Relaxed surfaces of HfTiO4 (P-1)

Miller indices refer to the conventional cell with roughly a = 4.9 Å, b = 5.1 Å, c = 5.4 Å, alpha = 96.6°, beta = 93.7°, gamma = 93.2°. A slab's termination, or an adsorbate's site, needn't be the most stable one. Unless it was free, the lattice is the bulk crystal's, which may come from another functional.

A (-111) slab (8 Hf, 32 O and 8 Ti atoms), relaxed in r2SCAN:
48
Lattice="6.7267 0 0 2.778 6.5208 0 0 0 26.0329" pbc="T T F"
O 5.092 2.161 7.43
O 2.258 1.733 7.764
O 7.261 4.051 7.8
O 3.48 4.738 8.158
Ti 4.154 1.066 8.47
Ti 1.976 3.454 8.58
Hf 5.344 3.913 8.55
O 5.682 6 8.625
Hf 1.022 0.328 8.769
O 5.687 0.233 9.257
O 3.884 2.496 9.634
O 7.559 2.206 9.686
O 1.849 4.292 10.421
O 5.643 3.988 10.594
O 3.903 6.256 10.75
O 3.908 0.36 11.267
Ti 7.455 2.985 11.393
Hf 8.571 6.073 11.392
Hf 4.23 2.509 11.675
Ti 5.393 5.599 11.703
O 6.092 1.684 11.787
O 2.207 2.326 12.27
O 7.097 4.615 12.527
O 4.133 4.33 12.609
O 5.148 6.376 13.424
O 8.911 6.092 13.506
O 4.295 1.859 13.763
O 7.138 2.502 14.246
Ti 3.888 5.107 14.33
Hf 2.273 1.677 14.357
Ti 5.774 1.201 14.64
Hf 7.437 4.634 14.641
O 2.595 3.826 14.766
O 5.378 4.45 15.283
O 0.86 0.197 15.439
O 7.432 6.414 15.612
O 5.67 1.98 16.347
O 2.619 1.69 16.399
O 7.543 3.952 16.776
Hf 5.481 3.858 17.264
O 3.599 4.707 17.407
Hf 1.159 0.272 17.483
Ti 4.527 0.732 17.453
Ti 2.349 3.12 17.563
O 5.8 5.968 17.875
O 5.969 0.135 18.233
O 4.245 2.452 18.269
O 1.411 2.025 18.603

A (001) slab (6 Hf, 24 O and 6 Ti atoms), relaxed in r2SCAN with the first 16 atoms held:
36
Lattice="4.8698 0 0 -0.3785 5.0077 0 0 0 30.1243" pbc="T T F"
O 0.844 0.032 11.767
O 3.316 1.629 11.975
O 0.75 2.489 12.825
O 3.222 4.085 13.032
Hf 4.623 0.86 13.558
Ti 1.999 3.213 14.054
O 0.736 4.614 14.448
O 3.136 1.749 14.725
O 0.717 1.924 15.399
O 2.739 4.066 15.676
Ti 1.854 0.459 16.07
Hf 4.1 2.812 16.566
O 0.253 4.595 17.092
O 3.103 1.183 17.3
O 0.538 2.044 18.149
O 3.009 3.64 18.357
O 1.134 2.563 7.509
O 3.269 4.786 7.6
Hf -0.038 1.269 8.416
Ti 2.206 3.695 8.541
O 0.866 4.934 9.118
O 3.334 2.263 9.347
O 0.883 2.275 10.147
O 3.007 4.571 10.268
Ti 2.094 0.877 10.756
Hf 4.302 3.282 11.223
Hf 4.421 0.391 18.901
Ti 1.759 2.795 19.368
O 0.467 4.109 19.857
O 2.97 1.397 19.978
O 0.519 1.409 20.777
O 2.609 3.746 21.007
Ti 1.269 4.985 21.583
Hf 3.891 2.403 21.708
O 0.206 3.894 22.524
O 2.719 1.109 22.615

A (001) slab with H added as an adsorbate (1 H, 4 Hf, 16 O and 4 Ti atoms, net moment 1 μB), relaxed in RPBE with the first 15 atoms held:
25
Lattice="5.0246 0 0 -0.173 5.2124 0 0 0 24.8796" pbc="T T F"
O 1.367 2.729 6.24
O 3.625 5.109 6.342
Hf 0.127 1.409 7.059
Ti 2.534 3.933 7.169
O 1.073 5.087 7.76
O 3.635 2.456 7.87
O 0.743 1.949 9.036
O 2.905 4.367 9.115
Ti 1.724 0.384 9.649
Hf 4.164 2.95 9.971
O 3.063 1.348 10.632
O 0.279 4.664 10.583
O 0.35 2.034 11.748
O 2.961 3.929 11.796
Hf 4.274 0.432 12.409
Ti 1.689 2.989 12.742
O 0.241 4.172 13.341
O 2.72 1.443 13.381
O -0.012 1.157 14.471
O 2.265 3.622 14.596
Ti 0.718 4.717 15.177
Hf 3.499 2.183 15.254
O 4.645 3.617 16.165
O 2.393 0.808 16.37
H 2.944 0.159 16.844

A (001) slab (4 Hf, 16 O and 4 Ti atoms), relaxed in RPBE with the first 15 atoms held:
24
Lattice="5.0246 0 0 -0.173 5.2124 0 0 0 24.8796" pbc="T T F"
O 1.367 2.729 6.24
O 3.625 5.109 6.342
Hf 0.127 1.409 7.059
Ti 2.534 3.933 7.169
O 1.073 5.087 7.76
O 3.635 2.456 7.87
O 0.743 1.949 9.036
O 2.905 4.367 9.115
Ti 1.724 0.384 9.649
Hf 4.164 2.95 9.971
O 3.063 1.348 10.632
O 0.279 4.664 10.583
O 0.35 2.034 11.748
O 2.961 3.929 11.796
Hf 4.274 0.432 12.409
Ti 1.69 2.997 12.731
O 2.672 1.433 13.345
O 0.335 4.227 13.266
O 4.808 0.929 14.51
O 2.171 3.51 14.618
Ti 0.71 4.665 15.209
Hf 3.291 1.977 15.32
O 4.645 3.491 16.037
O 2.052 0.656 16.139
